Relaxed point defects in KBaRhH6 (F-43m)

Each is one defect in a periodic cell, named by the atoms that it adds and removes. Nearby atoms may have rearranged, and its site needn't be the most stable one. Unless it was free, the lattice is the bulk crystal's, which may come from another functional.

Sr in place of one K atom (Ba13H78K12Rh13Sr, atomic moments summing to 0.5 μB), relaxed in r2SCAN:
117
Lattice="12.0099 0 -4.0033 4.0033 -12.0099 0 0 4.0033 -12.0099" pbc="T T T"
H 14.107 -8.249 -14.112
H 10.076 0.408 -14.082
H 8.438 2.048 -14.079
Rh 10.103 2.08 -14.11
H 11.779 2.088 -14.114
H 10.016 -7.683 -14.038
Rh 10.015 -6.008 -14.038
H 11.686 -6.008 -14.044
H 10.014 -4.34 -14.038
H 14.013 -3.671 -14.012
H 12.34 -2.007 -14.008
H 10.025 -6.004 -12.367
H 10.075 2.05 -12.44
H 6.018 -1.971 -12.339
H 1.929 2.098 -12.254
Ba 8.094 -8.012 -12.016
K 12.053 -8.003 -12.037
K 7.998 -4.016 -12.046
Ba 12.018 -4.017 -12.018
Ba 4.007 -3.926 -12.015
K 3.993 0.031 -12
Ba 8.044 0.014 -12.039
K 12.017 0 -12.038
H 5.932 -6.09 -11.782
H 14.021 -6.013 -11.667
H 2.001 -1.995 -11.682
H 10.007 -2.022 -11.701
H 6.046 1.985 -11.69
H 5.934 -7.768 -10.113
H 4.256 -6.094 -10.105
Rh 5.933 -6.09 -10.106
H 7.601 -6.058 -10.076
H 5.957 -4.419 -10.077
H 10.052 -8.353 -10.013
H 14.019 -7.688 -9.995
H 12.345 -6.023 -10.005
Rh 14.013 -6.012 -9.993
H 14.005 -4.338 -9.998
H 9.999 -3.698 -10.026
Rh 1.999 -1.998 -10.007
H 3.669 -1.987 -9.999
H 8.328 -2.027 -10.032
Rh 10 -2.024 -10.03
H 11.67 -2.029 -10.027
H 10.004 -0.351 -10.029
H 1.994 -0.323 -10.006
H 6.036 0.315 -10.022
H 4.372 1.987 -10.019
Rh 6.044 1.985 -10.017
H 7.717 1.982 -10.018
H 5.96 -6.065 -8.438
H 10.001 -2.031 -8.357
H 14.006 -6.01 -8.318
H 1.996 -1.999 -8.335
H 6.038 1.977 -8.349
Ba 12.009 -0.016 -8.087
K 8.005 -8.041 -8.037
Ba 12.047 -8.036 -7.996
K 3.983 -4.02 -8.02
Ba 7.997 -4.026 -8.032
K 11.998 -4.003 -8.005
Ba 4.008 -0.009 -8.016
K 8.028 -0.035 -8.006
Ba 4 -8.006 -7.944
H 10.003 -6.035 -7.707
H 5.997 -2.031 -7.681
H 2.003 1.998 -7.684
H 14.076 -10.066 -7.599
H 12.439 -10.069 -5.966
H 4.335 -10.012 -6.01
Rh 6.008 -10.012 -6.013
H 7.676 -10.012 -6.012
H 14.074 -8.423 -5.955
H 6.011 -8.338 -6.006
H 10.005 -7.706 -6.031
H 3.674 -5.998 -5.984
H 8.329 -6.03 -6.04
Rh 10.001 -6.034 -6.035
H 11.673 -6.033 -6.034
H 9.998 -4.361 -6.036
H 5.989 -3.698 -6.011
H 4.321 -2.022 -6.007
Rh 5.992 -2.026 -6.012
H 7.665 -2.031 -6.017
H 5.998 -0.355 -6.017
H 2.006 0.326 -6.02
Rh 14.103 -10.097 -5.929
H 12.264 -1.912 -5.923
H 10.102 0.232 -5.929
H 9.999 -6.029 -4.364
H 6.003 -10.013 -4.34
H 5.991 -2.024 -4.34
H 14.102 -10.095 -4.25
K 4.012 -8.011 -3.976
Ba 8.005 -8.004 -4.017
K 12.024 -8.026 -4.012
Ba 12.008 -4.083 -4.023
Ba 3.979 -3.996 -3.984
K 8.02 -4.003 -4.028
K 3.981 0.005 -4.01
Ba 7.951 -0.014 -4.024
H 10.104 -1.917 -3.778
H 10.006 -10.006 -3.698
H 5.998 -5.983 -3.671
H 1.954 -1.947 -3.593
H 8.342 -10.013 -2.023
H 5.999 -7.647 -2.002
H 4.333 -5.972 -1.995
Rh 6.008 -5.976 -2.002
H 7.678 -5.988 -2.015
H 6.014 -4.302 -2.002
H 3.595 -1.94 -1.957
H 3.768 -10.095 -1.923
H 1.955 -3.583 -1.948
Rh 1.928 -1.911 -1.923
H 1.927 -0.229 -1.922
Sr 0.007 0.002 -0.011

Sr in place of one K atom (Ba6H36K5Rh6Sr, charge +1), loosely relaxed in HSE06:
54
Lattice="8.0066 4.0033 -4.0033 4.0033 -8.0066 -4.0033 -4.0033 -4.0033 -8.0066" pbc="T T T"
H 6.087 -8.267 -14.105
K 4.003 -8.021 -12.056
Ba 4.002 -4.076 -12.009
K 7.99 -4.023 -12.003
H 1.928 -10.1 -11.803
H 6.009 -6.02 -11.678
H 0.262 -10.107 -10.116
Rh 1.933 -10.101 -10.127
H 1.951 -8.44 -10.105
H 2.072 -3.591 -10.055
Rh 2.091 -1.932 -10.087
H 3.761 -1.918 -10.103
H 6 -7.691 -10.01
H 4.324 -6.032 -10.021
Rh 5.993 -6.023 -10.013
H 7.655 -6.004 -10.005
H -0.409 -5.916 -9.96
H 5.989 -4.361 -10.022
H 0.433 -1.969 -10.048
H 1.964 -10.069 -8.473
H 2.075 -1.965 -8.428
H 5.979 -6.032 -8.348
H -2.068 -5.894 -8.255
Ba 3.981 -8.026 -8.1
Ba 0.108 -4.005 -8.014
K 4.031 -4.011 -8.009
Ba 7.932 -4.012 -8.008
K 7.989 -0.017 -7.997
Ba 4 -0.008 -7.946
H 5.99 -1.995 -7.657
H 2.07 -6.053 -7.599
H -2.067 -3.766 -6.123
H -0.41 -2.061 -6.104
H 0.43 -6.048 -5.97
H 2.069 -4.42 -5.965
H 5.98 -3.67 -5.987
H 4.324 -1.997 -5.986
Rh 5.993 -2.005 -5.995
H 7.655 -2.013 -6.013
H 6.009 -0.34 -5.997
H 2.083 -7.752 -5.929
Rh 2.088 -6.081 -5.938
H 3.758 -6.083 -5.935
H 2.082 -6.091 -4.267
H 5.999 -2.01 -4.327
Sr 4.001 -8.007 -4.012
Ba 3.982 -3.924 -3.992
K 4.003 0.037 -3.998
H 6.085 2.086 -3.752
H 1.953 -1.92 -3.581
H 1.966 -3.549 -1.947
H 0.263 -1.906 -1.915
Rh 1.935 -1.894 -1.922
H 1.927 -0.218 -1.924

Sr in place of one K atom (Ba6H36K5Rh6Sr, atomic moments summing to 0.5 μB), loosely relaxed in HSE06:
54
Lattice="8.0066 4.0033 -4.0033 4.0033 -8.0066 -4.0033 -4.0033 -4.0033 -8.0066" pbc="T T T"
H 6.085 -8.271 -14.113
K 4 -8.037 -12.058
Ba 4.021 -4.059 -12.01
K 7.984 -4.014 -12.003
H 1.929 -10.086 -11.786
H 6.009 -6.028 -11.688
H 0.253 -10.101 -10.109
Rh 1.934 -10.079 -10.107
H 1.952 -8.409 -10.091
H 2.07 -3.603 -10.057
H 0.416 -1.972 -10.051
Rh 2.088 -1.938 -10.096
H 3.772 -1.916 -10.107
H 6.001 -7.698 -10.022
H 4.326 -6.033 -10.024
Rh 5.995 -6.026 -10.019
H 7.659 -6.005 -10.008
H -0.405 -5.923 -9.963
H 5.99 -4.359 -10.02
H 1.963 -10.059 -8.441
H 5.982 -6.029 -8.351
H 2.072 -1.971 -8.434
H -2.066 -5.895 -8.258
Ba 3.988 -8.036 -8.094
Sr -3.983 -3.996 -8.007
Ba 0.087 -3.994 -8.003
K 4.033 -4.009 -8
Ba 7.929 -4.001 -8.004
Ba 4.002 -0.015 -7.97
K 7.994 -0.022 -8.012
H 2.069 -6.055 -7.609
H 5.991 -1.989 -7.649
H -2.066 -3.752 -6.115
H -0.395 -2.053 -6.091
H 0.412 -6.05 -5.975
H 2.068 -4.427 -5.972
H 5.982 -3.659 -5.981
H 4.321 -1.993 -5.984
Rh 5.995 -1.992 -5.984
H 7.665 -2.008 -6.011
H 6.008 -0.324 -5.991
H 2.082 -7.767 -5.926
Rh 2.084 -6.092 -5.944
H 3.77 -6.091 -5.933
H 2.079 -6.101 -4.272
H 5.998 -1.999 -4.315
Ba 3.969 -3.939 -3.995
K 3.988 0.035 -3.989
H 6.087 2.085 -3.762
H 1.952 -1.934 -3.603
H 1.967 -3.575 -1.959
H 0.262 -1.911 -1.916
Rh 1.935 -1.906 -1.932
H 1.927 -0.225 -1.925

Sr in place of one K atom (Ba6H36K5Rh6Sr, charge -1), loosely relaxed in HSE06:
54
Lattice="8.0066 4.0033 -4.0033 4.0033 -8.0066 -4.0033 -4.0033 -4.0033 -8.0066" pbc="T T T"
H 6.078 -8.255 -14.109
K 3.974 -8.041 -12.055
Ba 4 -4.061 -12.005
K 7.979 -4.01 -12.005
H 1.919 -10.094 -11.776
H 5.998 -6.04 -11.702
H 0.244 -10.107 -10.104
Rh 1.926 -10.083 -10.096
H 1.94 -8.397 -10.078
H 2.06 -3.604 -10.053
H 0.392 -1.97 -10.051
Rh 2.075 -1.928 -10.086
H 3.771 -1.918 -10.103
H 5.988 -7.723 -10.03
H 4.311 -6.04 -10.026
Rh 5.988 -6.044 -10.033
H 7.662 -6.012 -10.014
H -0.403 -5.939 -9.966
H 5.983 -4.37 -10.031
H 1.953 -10.056 -8.428
H 5.976 -6.04 -8.367
H 2.057 -1.969 -8.426
H -2.08 -5.918 -8.278
Ba 3.963 -8.026 -8.081
Sr -3.978 -4.013 -8.019
Ba 0.066 -4.012 -8.018
K 4.029 -4.026 -8.009
Ba 7.912 -4.012 -8.016
Ba 4.007 -0.014 -7.975
K 7.978 -0.028 -8.017
H 5.98 -2 -7.654
H 2.058 -6.053 -7.591
H -2.078 -3.769 -6.116
H -0.401 -2.061 -6.088
H 0.39 -6.053 -5.972
H 2.059 -4.411 -5.968
H 5.973 -3.671 -5.988
H 4.31 -2.001 -5.989
Rh 5.984 -1.995 -5.989
H 7.655 -2.012 -6.017
H 5.994 -0.318 -5.988
H 2.074 -7.771 -5.913
Rh 2.073 -6.087 -5.931
H 3.771 -6.094 -5.925
H 2.07 -6.103 -4.262
H 5.985 -1.996 -4.319
Ba 3.971 -3.932 -3.979
K 3.982 0.031 -3.979
H 6.078 2.09 -3.748
H 1.938 -1.946 -3.621
H 1.947 -3.614 -1.969
Rh 1.92 -1.929 -1.95
H 0.237 -1.922 -1.923
H 1.917 -0.241 -1.935
